Relaxed structures from a DFT study of the etch step (*O)SiF3 + H2O(g) → *OH + SiF3(OH)(g) (H2O breaking the last Si-O back bond; once the site has reacted with 1 HF) on α-quartz SiO2(0001) with 9.7 geminal silanols per nm²

They can include metastable forms and reference structures, such as a clean host or a free molecule. Learned potentials proposed many of the starting structures, and made any amorphous part.

A slab (F3H29O83Si35), relaxed in r2SCAN+rVV10 with the first 56 atoms held:
150
Lattice="12.8783 0 0 -6.4392 11.153 0 0 0 25" pbc="T T F"
O 4.898 0.035 6
H 0.004 0.703 6.009
O 0.299 1.628 6
H 8.283 2.296 6.009
O 8.578 3.221 6
H 3.683 3.89 6.009
O 3.978 4.815 6
H -0.916 5.483 6.009
O -0.621 6.408 6
H 7.363 7.076 6.009
O 7.658 8.001 6
H 2.764 8.669 6.009
O 3.058 9.595 6
H -1.836 10.263 6.009
H 6.634 0.006 6.192
H 2.035 1.599 6.192
H 10.314 3.192 6.192
H 5.714 4.786 6.192
H 1.115 6.379 6.192
H -3.484 7.972 6.192
H 4.794 9.565 6.192
O 7.541 0.274 6.441
O 2.942 1.867 6.441
O -1.658 3.46 6.441
O 6.621 5.053 6.441
O 2.022 6.647 6.441
O -2.578 8.24 6.441
O 5.701 9.833 6.441
Si 4.106 0.968 7.098
Si -0.493 2.562 7.098
Si 7.786 4.155 7.098
Si 3.187 5.748 7.098
Si -1.413 7.341 7.098
Si 6.866 8.935 7.098
Si 2.267 10.528 7.098
O 9.677 0.513 7.697
O 5.077 2.107 7.697
O 0.478 3.7 7.697
O 8.757 5.293 7.697
O 4.157 6.887 7.697
O -0.442 8.48 7.697
O -5.042 10.073 7.697
O -0.869 1.538 8.291
O 7.41 3.131 8.291
O 2.81 4.724 8.291
O -1.789 6.317 8.291
O 6.49 7.911 8.291
O 1.891 9.504 8.291
O -2.709 11.097 8.291
Si 10.744 0.739 8.89
Si 6.144 2.333 8.89
Si 1.545 3.926 8.89
Si -3.054 5.519 8.89
Si 5.225 7.113 8.89
Si 0.625 8.706 8.89
Si -3.974 10.299 8.89
O 6.639 0.914 9.474
O 2.049 2.517 9.493
O 10.304 4.105 9.492
O 5.698 5.691 9.478
O 1.081 7.292 9.516
O -3.496 8.884 9.483
O 4.8 10.474 9.476
O 10.033 1.565 10.075
O 5.476 3.159 10.104
O 0.853 4.759 10.087
O 9.138 6.381 10.094
O 4.532 7.939 10.088
O -0.072 9.545 10.082
O -4.641 11.138 10.1
Si 1.753 1.482 10.697
Si 9.98 3.057 10.68
Si 5.419 4.66 10.691
Si 0.819 6.242 10.72
Si -3.731 7.874 10.722
Si 4.469 9.438 10.668
Si -0.119 11.039 10.678
O 4.855 0.138 11.301
O 0.274 1.695 11.31
O 8.511 3.29 11.296
O 3.953 4.84 11.337
O 2.996 9.678 11.274
O -0.613 6.43 11.438
O 7.757 8.206 11.487
O -1.79 3.239 11.838
O 6.544 4.922 11.821
O 1.965 6.454 11.84
O -2.555 8.1 11.798
O 5.569 9.639 11.834
O 7.414 0.085 11.852
O 2.848 1.692 11.875
Si -0.46 2.582 12.45
Si 2.316 10.571 12.439
Si 4.144 0.956 12.499
Si 7.843 4.205 12.454
Si 3.245 5.724 12.491
Si -1.335 7.365 12.545
Si 6.858 9.004 12.554
O 9.791 0.549 12.927
O 0.552 3.721 12.958
O 8.937 5.266 12.975
O 4.299 6.806 13.036
O -0.284 8.457 13.107
O 5.184 1.991 13.157
O -5.195 10.322 13.178
H -5.819 11.028 13.428
O -2.743 11.07 13.649
O -0.81 1.602 13.7
O 7.401 3.31 13.713
O 2.797 4.811 13.747
O 1.979 9.654 13.726
O -1.855 6.553 13.834
O 6.437 8.084 13.793
Si 10.759 0.776 14.214
Si 1.498 3.998 14.247
Si 6.236 2.385 14.334
Si -3.009 5.504 14.294
Si 5.231 7.146 14.319
Si 0.755 8.775 14.305
F -3.802 8.716 14.417
Si -3.691 10.272 14.651
O -2.088 4.243 14.766
O 4.981 10.599 14.813
O 2.078 2.642 14.91
O 7.067 1.149 14.972
O 6.01 5.899 14.98
O 1.477 7.493 14.974
H 10.376 3.426 15.111
H 4.545 9.776 15.101
H 6.728 0.251 15.171
H -0.335 4.76 15.222
H 5.626 5.039 15.244
H 1.046 6.631 15.159
H 8.967 1.554 15.275
O 9.933 1.694 15.282
O 0.629 4.929 15.275
H 3.355 7.79 15.339
H 8.001 6.113 15.359
O 4.308 7.997 15.366
O 0.015 9.735 15.404
H 1.533 2.106 15.49
O 5.469 3.28 15.453
O 8.949 5.991 15.519
F -4.806 11.051 15.471
H -0.92 9.612 15.618
F -2.649 10.176 15.925
H 4.88 2.789 16.067
H 3.947 0.739 16.862
O 4.075 1.65 17.158
H 4.463 1.579 18.034

A slab (F3H29O83Si35), relaxed in r2SCAN+rVV10 with the first 56 atoms held:
150
Lattice="12.8783 0 0 -6.4392 11.153 0 0 0 25" pbc="T T F"
O 4.898 0.035 6
H 0.004 0.703 6.009
O 0.299 1.628 6
H 8.283 2.296 6.009
O 8.578 3.221 6
H 3.683 3.89 6.009
O 3.978 4.815 6
H -0.916 5.483 6.009
O -0.621 6.408 6
H 7.363 7.076 6.009
O 7.658 8.001 6
H 2.764 8.669 6.009
O 3.058 9.595 6
H -1.836 10.263 6.009
H 6.634 0.006 6.192
H 2.035 1.599 6.192
H 10.314 3.192 6.192
H 5.714 4.786 6.192
H 1.115 6.379 6.192
H -3.484 7.972 6.192
H 4.794 9.565 6.192
O 7.541 0.274 6.441
O 2.942 1.867 6.441
O -1.658 3.46 6.441
O 6.621 5.053 6.441
O 2.022 6.647 6.441
O -2.578 8.24 6.441
O 5.701 9.833 6.441
Si 4.106 0.968 7.098
Si -0.493 2.562 7.098
Si 7.786 4.155 7.098
Si 3.187 5.748 7.098
Si -1.413 7.341 7.098
Si 6.866 8.935 7.098
Si 2.267 10.528 7.098
O 9.677 0.513 7.697
O 5.077 2.107 7.697
O 0.478 3.7 7.697
O 8.757 5.293 7.697
O 4.157 6.887 7.697
O -0.442 8.48 7.697
O -5.042 10.073 7.697
O -0.869 1.538 8.291
O 7.41 3.131 8.291
O 2.81 4.724 8.291
O -1.789 6.317 8.291
O 6.49 7.911 8.291
O 1.891 9.504 8.291
O -2.709 11.097 8.291
Si 10.744 0.739 8.89
Si 6.144 2.333 8.89
Si 1.545 3.926 8.89
Si -3.054 5.519 8.89
Si 5.225 7.113 8.89
Si 0.625 8.706 8.89
Si -3.974 10.299 8.89
O 4.832 10.469 9.425
O 6.616 0.919 9.501
O 2.049 2.53 9.531
O 10.283 4.092 9.475
O 5.72 5.72 9.535
O 1.108 7.31 9.543
O -3.476 8.886 9.469
O 4.455 7.936 10.041
O 10.039 1.556 10.087
O 5.472 3.179 10.088
O 0.86 4.784 10.084
O 9.148 6.38 10.1
O -0.069 9.547 10.086
O -4.678 11.138 10.071
Si 4.427 9.441 10.601
Si 1.71 1.461 10.706
Si 9.966 3.055 10.67
Si 5.435 4.658 10.719
Si 0.837 6.258 10.742
Si -3.749 7.887 10.711
Si -0.152 11.034 10.695
O 2.944 9.793 11.127
O 4.81 0.084 11.311
O 0.215 1.729 11.259
O 8.501 3.27 11.306
O 3.972 4.843 11.379
O 7.703 8.222 11.4
O -0.586 6.485 11.465
O -1.819 3.284 11.832
O -2.579 8.115 11.797
O 5.453 9.574 11.814
O 7.367 0.11 11.89
O 2.774 1.611 11.922
O 6.535 4.861 11.893
O 1.981 6.438 11.89
Si -0.483 2.614 12.41
Si 2.327 10.614 12.367
Si 4.109 0.917 12.506
Si 7.849 4.144 12.499
Si 3.276 5.729 12.531
Si 6.855 9.103 12.466
Si -1.345 7.421 12.555
O 9.773 0.598 12.919
O 0.548 3.76 12.888
O -5.23 10.447 12.879
O 5.13 2.096 12.96
O 8.923 5.194 13.063
O 4.344 6.759 13.133
O -0.297 8.508 13.143
O 2.075 9.604 13.597
O -0.832 1.713 13.712
O 7.403 3.174 13.733
H -5.569 10.821 13.703
O 2.815 4.759 13.782
O -1.874 6.587 13.821
O 6.477 8.22 13.76
O -2.57 11.15 13.801
Si 10.75 0.852 14.198
Si 5.997 2.553 14.239
Si 1.411 4.064 14.211
Si -3.006 5.554 14.342
Si 5.303 7.291 14.34
Si 0.825 8.836 14.262
H 4.279 3.935 14.6
F -3.579 9.047 14.612
O -2.045 4.335 14.855
O 4.973 10.72 14.866
O 1.847 2.684 14.977
O 5.098 3.659 15.05
O 1.488 7.557 14.992
H 1.147 2.029 15.107
O 6.124 6.128 15.106
H 1.036 6.696 15.134
H 4.565 9.865 15.109
Si -3.214 10.517 15.147
H 6.539 0.471 15.178
H 8.963 1.826 15.173
H 10.452 3.495 15.176
H -0.393 4.877 15.187
O 0.576 5.064 15.18
O 6.304 1.413 15.347
O 9.923 1.804 15.252
H 5.744 5.246 15.275
H 3.391 7.916 15.318
O 4.334 8.157 15.332
O 0.245 9.93 15.328
H 8.038 6.286 15.408
F -4.712 10.97 15.508
O 8.971 6.068 15.563
H 3.149 1.819 15.791
H -0.547 9.71 15.841
O 3.652 1.049 16.128
H 4.606 1.265 16.097
F -2.208 9.945 16.275

A slab (F3H29O83Si35), relaxed in r2SCAN+rVV10 with the first 56 atoms held:
150
Lattice="12.8783 0 0 -6.4392 11.153 0 0 0 25" pbc="T T F"
O 4.898 0.035 6
H 0.004 0.703 6.009
O 0.299 1.628 6
H 8.283 2.296 6.009
O 8.578 3.221 6
H 3.683 3.89 6.009
O 3.978 4.815 6
H -0.916 5.483 6.009
O -0.621 6.408 6
H 7.363 7.076 6.009
O 7.658 8.001 6
H 2.764 8.669 6.009
O 3.058 9.595 6
H -1.836 10.263 6.009
H 6.634 0.006 6.192
H 2.035 1.599 6.192
H 10.314 3.192 6.192
H 5.714 4.786 6.192
H 1.115 6.379 6.192
H -3.484 7.972 6.192
H 4.794 9.565 6.192
O 7.541 0.274 6.441
O 2.942 1.867 6.441
O -1.658 3.46 6.441
O 6.621 5.053 6.441
O 2.022 6.647 6.441
O -2.578 8.24 6.441
O 5.701 9.833 6.441
Si 4.106 0.968 7.098
Si -0.493 2.562 7.098
Si 7.786 4.155 7.098
Si 3.187 5.748 7.098
Si -1.413 7.341 7.098
Si 6.866 8.935 7.098
Si 2.267 10.528 7.098
O 9.677 0.513 7.697
O 5.077 2.107 7.697
O 0.478 3.7 7.697
O 8.757 5.293 7.697
O 4.157 6.887 7.697
O -0.442 8.48 7.697
O -5.042 10.073 7.697
O -0.869 1.538 8.291
O 7.41 3.131 8.291
O 2.81 4.724 8.291
O -1.789 6.317 8.291
O 6.49 7.911 8.291
O 1.891 9.504 8.291
O -2.709 11.097 8.291
Si 10.744 0.739 8.89
Si 6.144 2.333 8.89
Si 1.545 3.926 8.89
Si -3.054 5.519 8.89
Si 5.225 7.113 8.89
Si 0.625 8.706 8.89
Si -3.974 10.299 8.89
O 6.617 0.912 9.485
O 2.029 2.521 9.518
O 10.311 4.115 9.507
O 5.74 5.694 9.452
O 1.081 7.287 9.499
O -3.473 8.899 9.507
O 4.78 10.465 9.472
O 10.081 1.582 10.097
O 5.452 3.161 10.084
O 0.86 4.764 10.095
O 9.136 6.385 10.086
O 4.501 7.923 10.075
O -0.075 9.536 10.086
O -4.668 11.149 10.081
Si 1.737 1.475 10.721
Si 10.035 3.072 10.713
Si 5.413 4.665 10.65
Si 0.811 6.253 10.71
Si -3.756 7.873 10.725
Si 4.431 9.422 10.656
Si -0.137 11.028 10.682
O 3.939 4.915 11.244
O 2.942 9.659 11.232
O 4.838 0.089 11.327
O 8.559 3.28 11.341
O 0.288 1.726 11.388
O -0.63 6.441 11.414
O 7.695 8.187 11.418
O 7.397 0.093 11.85
O 6.517 4.882 11.807
O 1.948 6.498 11.836
O 5.495 9.598 11.846
O 2.855 1.672 11.88
O -1.727 3.306 11.865
O -2.616 8.062 11.86
Si 7.829 4.207 12.444
Si 3.276 5.799 12.42
Si 2.295 10.553 12.413
Si 4.178 0.996 12.488
Si -0.43 2.612 12.539
Si 6.863 9.053 12.501
Si -1.353 7.338 12.55
O 9.798 0.504 12.897
O 8.861 5.339 12.939
O 4.343 6.884 12.945
O 5.24 2.099 12.991
O -5.128 10.314 12.999
O 0.611 3.683 13.143
O -0.291 8.411 13.125
H -5.602 10.886 13.619
O 2.906 4.876 13.68
O 1.94 9.644 13.7
O 3.855 0.076 13.784
O -0.909 1.689 13.777
O 7.411 3.359 13.755
O -1.849 6.468 13.823
O 6.491 8.138 13.79
Si 10.696 0.793 14.22
Si 6.177 2.447 14.275
Si 1.694 4.013 14.308
Si -3.15 5.621 14.281
Si 5.235 7.234 14.25
Si 0.752 8.742 14.314
O 6.939 1.173 14.927
O 2.337 2.66 14.932
O 4.929 10.662 14.899
H 9.865 3.387 14.986
O 10.252 4.289 15.021
O 5.867 5.9 14.952
O 1.496 7.516 15.046
F -3.116 9.087 15.135
H 4.513 9.804 15.105
Si -3.172 10.666 15.136
H 6.536 0.326 15.189
H 8.803 1.462 15.213
O 9.754 1.688 15.223
H 6.815 5.979 15.167
H 1.181 6.587 15.212
H 3.243 2.799 15.262
H 5.323 4.199 15.323
O 8.78 6.436 15.331
H -4.081 7.398 15.274
H 3.337 7.83 15.276
O 4.286 8.062 15.285
O 5.26 3.224 15.367
O 1.02 4.984 15.423
O -0.054 9.679 15.401
F -4.641 11.059 15.511
H 0.367 4.59 16.074
F 4.151 0.008 16.34
H -0.136 9.359 16.301
H -1.536 4.056 16.389
O -0.774 3.976 16.998
H -0.681 3.036 17.178

A slab (H28O82Si34), relaxed in r2SCAN+rVV10 with the first 56 atoms held:
144
Lattice="12.8783 0 0 -6.4392 11.153 0 0 0 25" pbc="T T F"
O 4.898 0.035 6
H 0.004 0.703 6.009
O 0.299 1.628 6
H 8.283 2.296 6.009
O 8.578 3.222 6
H 3.683 3.89 6.009
O 3.978 4.815 6
H -0.916 5.483 6.009
O -0.621 6.408 6
H 7.363 7.076 6.009
O 7.658 8.001 6
H 2.764 8.669 6.009
O 3.058 9.595 6
H -1.836 10.263 6.009
H 6.634 0.006 6.192
H 2.035 1.599 6.192
H 10.314 3.192 6.192
H 5.714 4.786 6.192
H 1.115 6.379 6.192
H -3.484 7.972 6.192
H 4.794 9.565 6.192
O 7.541 0.274 6.441
O 2.942 1.867 6.441
O -1.658 3.46 6.441
O 6.621 5.054 6.441
O 2.022 6.647 6.441
O -2.578 8.24 6.441
O 5.701 9.833 6.441
Si 4.106 0.968 7.098
Si -0.493 2.562 7.098
Si 7.786 4.155 7.098
Si 3.186 5.748 7.098
Si -1.413 7.342 7.098
Si 6.866 8.935 7.098
Si 2.267 10.528 7.098
O 9.677 0.514 7.697
O 5.077 2.107 7.697
O 0.478 3.7 7.697
O 8.757 5.293 7.697
O 4.157 6.887 7.697
O -0.442 8.48 7.697
O -5.042 10.073 7.697
O -0.869 1.538 8.291
O 7.41 3.131 8.291
O 2.81 4.724 8.291
O -1.789 6.317 8.291
O 6.49 7.911 8.291
O 1.891 9.504 8.291
O -2.709 11.097 8.291
Si 10.744 0.739 8.89
Si 6.144 2.333 8.89
Si 1.545 3.926 8.89
Si -3.054 5.519 8.89
Si 5.224 7.113 8.89
Si 0.625 8.706 8.89
Si -3.974 10.299 8.89
O 6.656 0.914 9.453
O 2.053 2.529 9.533
O 10.293 4.106 9.498
O 5.693 5.692 9.485
O 1.084 7.287 9.501
O -3.495 8.879 9.469
O 4.784 10.471 9.481
O 10.051 1.574 10.085
O 5.475 3.158 10.107
O 0.846 4.759 10.082
O 9.133 6.378 10.092
O 4.515 7.939 10.081
O -0.054 9.544 10.086
O -4.647 11.139 10.096
Si 1.76 1.471 10.726
Si 10.002 3.063 10.699
Si 5.421 4.659 10.696
Si 0.807 6.243 10.702
Si -3.755 7.875 10.706
Si 4.457 9.434 10.676
Si -0.1 11.046 10.661
O 4.865 0.136 11.253
O 0.286 1.701 11.345
O 2.988 9.679 11.299
O 8.544 3.281 11.356
O 3.962 4.846 11.364
O -0.643 6.423 11.39
O 7.724 8.201 11.448
O 7.428 0.124 11.835
O -1.746 3.279 11.833
O 6.556 4.916 11.817
O 1.947 6.46 11.828
O -2.589 8.112 11.794
O 5.55 9.63 11.841
O 2.852 1.622 11.919
Si 2.321 10.606 12.445
Si 4.172 0.889 12.505
Si -0.434 2.607 12.473
Si 7.85 4.219 12.479
Si 3.248 5.774 12.479
Si -1.334 7.388 12.489
Si 6.871 9.031 12.539
O 9.816 0.567 12.935
O 0.611 3.723 12.986
O 8.929 5.298 12.993
O 4.297 6.871 13.003
O -0.233 8.463 12.968
O 5.22 1.946 13.123
O -5.128 10.278 13.135
H -3.461 10.536 13.598
H -5.657 10.812 13.745
O -2.599 10.989 13.703
O -0.837 1.712 13.76
O 7.375 3.364 13.762
O 2.802 4.917 13.782
O -1.834 6.612 13.81
O 6.458 8.111 13.792
O 1.928 9.74 13.754
Si 10.754 0.842 14.236
Si 6.182 2.436 14.328
Si 1.497 4.111 14.281
Si -3.028 5.622 14.297
Si 5.216 7.215 14.298
Si 0.637 8.903 14.26
H -1.198 10.074 14.748
O -2.158 4.362 14.857
O 5.014 10.692 14.864
O 5.956 5.962 14.995
O 7.003 1.272 15.098
O 2.166 2.835 15.056
H 10.309 3.525 15.145
O 1.315 7.707 15.11
H 4.585 9.851 15.113
H -0.385 4.841 15.208
H 5.555 5.096 15.2
O -0.333 9.876 15.155
H 6.642 0.375 15.261
H 8.927 1.593 15.299
O 9.889 1.752 15.281
H 4.3 3.159 15.305
O 5.25 3.347 15.324
O 0.576 5.028 15.264
H 7.973 6.268 15.327
H 0.897 6.839 15.264
H 3.332 7.922 15.303
O 4.288 8.097 15.316
O 8.935 6.296 15.437
H 1.621 2.335 15.667

A slab (H28O82Si34), relaxed in r2SCAN+rVV10 with the first 56 atoms held:
144
Lattice="12.8783 0 0 -6.4392 11.153 0 0 0 25" pbc="T T F"
O 4.898 0.035 6
H 0.004 0.703 6.009
O 0.299 1.628 6
H 8.283 2.296 6.009
O 8.578 3.221 6
H 3.683 3.89 6.009
O 3.978 4.815 6
H -0.916 5.483 6.009
O -0.621 6.408 6
H 7.363 7.076 6.009
O 7.658 8.001 6
H 2.764 8.669 6.009
O 3.058 9.595 6
H -1.836 10.263 6.009
H 6.634 0.006 6.192
H 2.035 1.599 6.192
H 10.314 3.192 6.192
H 5.714 4.786 6.192
H 1.115 6.379 6.192
H -3.484 7.972 6.192
H 4.794 9.565 6.192
O 7.541 0.274 6.441
O 2.942 1.867 6.441
O -1.658 3.46 6.441
O 6.621 5.053 6.441
O 2.022 6.647 6.441
O -2.578 8.24 6.441
O 5.701 9.833 6.441
Si 4.106 0.968 7.098
Si -0.493 2.562 7.098
Si 7.786 4.155 7.098
Si 3.187 5.748 7.098
Si -1.413 7.341 7.098
Si 6.866 8.935 7.098
Si 2.267 10.528 7.098
O 9.677 0.513 7.697
O 5.077 2.107 7.697
O 0.478 3.7 7.697
O 8.757 5.293 7.697
O 4.157 6.887 7.697
O -0.442 8.48 7.697
O -5.042 10.073 7.697
O -0.869 1.538 8.291
O 7.41 3.131 8.291
O 2.81 4.724 8.291
O -1.789 6.317 8.291
O 6.49 7.911 8.291
O 1.891 9.504 8.291
O -2.709 11.097 8.291
Si 10.744 0.739 8.89
Si 6.144 2.333 8.89
Si 1.545 3.926 8.89
Si -3.054 5.519 8.89
Si 5.225 7.113 8.89
Si 0.625 8.706 8.89
Si -3.974 10.299 8.89
O 6.658 0.913 9.45
O 2.058 2.53 9.53
O 10.295 4.109 9.503
O 5.695 5.69 9.479
O 1.077 7.284 9.498
O -3.5 8.88 9.476
O 4.782 10.47 9.479
O 10.058 1.575 10.088
O 5.474 3.158 10.106
O 0.846 4.755 10.083
O 9.128 6.379 10.092
O 4.522 7.94 10.084
O -0.059 9.541 10.084
O -4.646 11.141 10.094
Si 1.768 1.474 10.727
Si 10.014 3.063 10.704
Si 5.418 4.659 10.69
Si 0.804 6.24 10.7
Si -3.761 7.875 10.711
Si 4.458 9.436 10.677
Si -0.106 11.044 10.656
O 4.859 0.137 11.243
O 0.294 1.707 11.345
O 2.987 9.674 11.299
O 8.552 3.273 11.358
O 3.961 4.856 11.356
O -0.649 6.411 11.389
O 7.723 8.202 11.465
O 7.42 0.114 11.831
O -1.737 3.285 11.84
O 6.557 4.915 11.809
O 1.945 6.468 11.821
O -2.594 8.101 11.802
O 5.551 9.641 11.842
O 2.862 1.627 11.916
Si 2.311 10.599 12.443
Si 4.187 0.901 12.502
Si -0.424 2.603 12.483
Si 7.841 4.203 12.471
Si 3.246 5.782 12.473
Si -1.337 7.375 12.488
Si 6.872 9.049 12.546
O 9.795 0.567 12.932
O 0.61 3.714 13.017
O 8.917 5.293 12.99
O 4.296 6.891 12.98
O -0.236 8.442 12.977
O 5.247 1.951 13.107
O -5.115 10.286 13.137
H -3.442 10.557 13.61
O -0.851 1.69 13.745
O 1.92 9.73 13.75
H -5.617 10.864 13.731
O -2.574 10.998 13.702
O 7.368 3.375 13.768
O 2.812 4.944 13.782
O -1.846 6.594 13.812
O 6.444 8.131 13.803
Si 10.734 0.846 14.231
Si 6.175 2.438 14.346
Si 1.542 4.078 14.293
Si -3.023 5.581 14.273
Si 5.182 7.253 14.284
Si 0.636 8.888 14.264
H -1.188 10.086 14.728
O -2.196 4.345 14.912
O 4.951 10.693 14.891
O 2.108 2.757 15.03
O 5.812 5.93 15.008
O 7.006 1.255 15.079
H 10.285 3.469 15.12
H 6.774 5.976 15.146
O 1.317 7.699 15.12
H 4.506 9.858 15.125
H 6.646 0.361 15.25
O 9.865 1.791 15.249
H 0.941 6.8 15.231
O -0.343 9.851 15.16
H 8.903 1.618 15.27
H 3.046 2.779 15.269
H 5.285 4.219 15.338
H -0.311 4.818 15.269
O 0.637 5.045 15.261
O 8.81 6.244 15.349
H 3.28 7.913 15.289
O 4.236 8.101 15.305
O 5.221 3.246 15.38
H 9.123 6.399 16.243
